Relaxed structures: Pm-3m NdZn(100) on I-42m Zr3GeO8(001)

2 cells of NdZn(100) on 1 of Zr3GeO8(001), with [01-1] along [100]; the film is strained by −3.0% and −3.0% in the plane and +4.7% along its normal. The learned potential PET-MAD placed the film on the substrate, for up to three pairs of terminations. DFT then relaxed up to 6 Å on each side of the interface, with the rest of the substrate held and the rest of the film rigid, and the same atoms of each slab alone.

The interface (4 Ge, 8 Nd, 32 O, 8 Zn and 12 Zr atoms), relaxed in r2SCAN+rVV10:
64
Lattice="5.0088 0 0 0 5.0088 0 0 0 50.4" pbc="T T F"
O 1.163 1.177 7.194
O 3.839 3.853 7.195
Zr 2.498 0.009 8.151
Zr 5.004 2.514 8.152
O 3.505 1.508 9.044
O 1.502 3.511 9.042
O 1.074 1.077 9.869
O 3.936 3.934 9.869
Ge 0 0 10.78
Zr 2.503 2.506 10.756
O 3.93 1.078 11.692
O 1.079 3.932 11.693
O 1.519 1.519 12.435
O 3.49 3.49 12.435
Zr 2.504 0 13.387
Zr 0 2.504 13.387
O 4.023 0.986 14.339
O 0.986 4.023 14.339
O 1.435 1.435 15.064
O 3.573 3.573 15.064
Zr 0 0 16.001
Ge 2.504 2.504 16.001
O 3.573 1.435 16.938
O 1.435 3.573 16.938
O 0.986 0.986 17.663
O 4.023 4.023 17.663
Zr 2.504 0 18.614
Zr 0 2.504 18.614
O 3.49 1.519 19.566
O 1.519 3.49 19.566
O 1.069 1.069 20.291
O 3.94 3.94 20.291
Ge 0 0 21.228
Zr 2.504 2.504 21.228
O 3.97 1.04 22.225
O 1.04 3.97 22.225
O 1.529 1.529 22.811
O 3.481 3.481 22.811
Zr 2.506 0.001 23.804
Zr 0.001 2.506 23.804
O 3.625 1.387 24.89
O 1.387 3.625 24.89
O 1.159 1.159 25.281
O 3.853 3.853 25.282
Ge 2.505 2.506 25.994
Zr 0.002 0.003 26.471
O 4.036 0.987 27.872
O 0.987 4.037 27.872
Nd 2.517 2.518 29.022
Nd 0.013 0.013 29.797
Zn 2.514 0.046 31.406
Zn 0.033 2.514 31.406
Nd 2.532 2.542 33.127
Nd 0.022 0.029 33.511
Zn 2.528 0.032 35.207
Zn 0.024 2.536 35.207
Nd 0.024 0.032 37.119
Nd 2.528 2.536 37.119
Zn 2.534 0.031 39.107
Zn 0.029 2.536 39.107
Nd 0.027 0.022 41.078
Nd 2.532 2.526 41.078
Zn 2.536 0.024 42.925
Zn 0.032 2.528 42.925

The strained slab of Pm-3m NdZn(100) alone (8 Nd and 8 Zn atoms), relaxed in r2SCAN+rVV10:
16
Lattice="5.0088 0 0 0 5.0088 0 0 0 26.88" pbc="T T F"
Nd 0.05 0.065 7.027
Nd 2.555 2.57 7.027
Zn 2.555 0.066 8.76
Zn 0.05 2.57 8.76
Nd 0.05 0.066 10.685
Nd 2.555 2.57 10.684
Zn 2.555 0.066 12.519
Zn 0.05 2.571 12.519
Nd 0.05 0.066 14.431
Nd 2.555 2.571 14.431
Zn 2.56 0.066 16.419
Zn 0.056 2.571 16.419
Nd 0.054 0.057 18.39
Nd 2.558 2.561 18.39
Zn 2.563 0.058 20.237
Zn 0.058 2.563 20.237

The interface (4 Ge, 8 Nd, 32 O, 8 Zn and 12 Zr atoms), relaxed in r2SCAN+rVV10:
64
Lattice="5.0088 0 0 0 5.0088 0 0 0 50.4" pbc="T T F"
O 1.334 1.342 7.339
O 3.663 3.671 7.338
Ge 2.499 2.505 8.044
Zr 5.003 0.002 8.275
O 3.58 1.425 9.006
O 1.418 3.585 9.007
O 0.961 0.966 9.941
O 4.038 4.044 9.94
Zr 2.501 0.003 10.831
Zr 5.007 2.507 10.83
O 3.478 1.532 11.761
O 1.53 3.48 11.759
O 1.069 1.069 12.523
O 3.94 3.94 12.523
Ge 0 0 13.46
Zr 2.504 2.504 13.46
O 3.94 1.069 14.397
O 1.069 3.94 14.397
O 1.519 1.519 15.122
O 3.49 3.49 15.122
Zr 2.504 0 16.074
Zr 0 2.504 16.074
O 4.023 0.986 17.025
O 0.986 4.023 17.025
O 1.435 1.435 17.75
O 3.573 3.573 17.75
Zr 0 0 18.687
Ge 2.504 2.504 18.687
O 3.573 1.435 19.624
O 1.435 3.573 19.624
O 0.986 0.986 20.349
O 4.023 4.023 20.349
Zr 2.504 0 21.301
Zr 0 2.504 21.301
O 3.493 1.514 22.257
O 1.515 3.492 22.256
O 1.07 1.069 22.981
O 3.939 3.938 22.967
Zr 2.5 2.499 23.92
Ge 5.006 5.005 23.897
O 3.96 1.052 24.86
O 1.053 3.959 24.86
O 3.483 3.481 25.54
O 1.545 1.543 25.61
Zr 5.006 2.542 26.477
Zr 2.544 5.004 26.477
O 3.807 1.244 27.544
O 1.246 3.806 27.544
Nd 2.547 2.546 29.164
Nd 4.999 4.997 29.176
Zn 2.503 0.027 31.163
Zn 0.028 2.502 31.163
Nd 0.007 0.005 33.059
Nd 2.522 2.521 33.051
Zn 2.516 0.01 34.887
Zn 0.012 2.515 34.887
Nd 0.012 0.01 36.799
Nd 2.516 2.515 36.799
Zn 2.522 0.01 38.787
Zn 0.017 2.515 38.787
Nd 0.016 0.001 40.758
Nd 2.52 2.505 40.758
Zn 2.524 0.002 42.605
Zn 0.02 2.507 42.605
